Relaxed crystal structures

Sc3RhO (Cmcm), relaxed in r2SCAN:
{"group": "Cmcm", "cell": {"a": 3.285, "b": 11.536, "c": 8.482}, "sites": [["Sc", "4c", 0, 0.0544, 0.25], ["Sc", "8f", 0, 0.3683, 0.0609], ["Rh", "4c", 0, 0.7414, 0.25], ["O", "4a", 0, 0, 0]]}

Sc24Rh8CO7 (P2/m), no spin, relaxed in r2SCAN:
{"group": "P2/m", "cell": {"a": 8.485, "b": 6.556, "c": 11.615, "beta": 89.37}, "sites": [["C", "1a", 0, 0, 0], ["O", "1b", 0, 0.5, 0], ["O", "1d", 0.5, 0, 0], ["O", "1e", 0.5, 0.5, 0], ["O", "2k", 0, 0.2503, 0.5], ["O", "2l", 0.5, 0.2505, 0.5], ["Sc", "2m", 0.2502, 0, 0.0561], ["Sc", "2n", 0.2471, 0.5, 0.0534], ["Sc", "4o", 0.2493, 0.2508, 0.5534], ["Sc", "2m", 0.0643, 0, 0.3694], ["Sc", "2m", 0.4425, 0, 0.3683], ["Sc", "2n", 0.0621, 0.5, 0.3688], ["Sc", "2n", 0.4431, 0.5, 0.3685], ["Sc", "4o", 0.0609, 0.2453, 0.8682], ["Sc", "4o", 0.4438, 0.2506, 0.8693], ["Rh", "2m", 0.2573, 0, 0.7378], ["Rh", "2n", 0.2582, 0.5, 0.7406], ["Rh", "4o", 0.2548, 0.2541, 0.243]]}

Sc3RhO (Cmcm), relaxed in PBEsol:
{"group": "Cmcm", "cell": {"a": 3.229, "b": 11.558, "c": 8.365}, "sites": [["Sc", "4c", 0, 0.0511, 0.25], ["Sc", "8f", 0, 0.3681, 0.0568], ["Rh", "4c", 0, 0.7426, 0.25], ["O", "4a", 0, 0, 0]]}
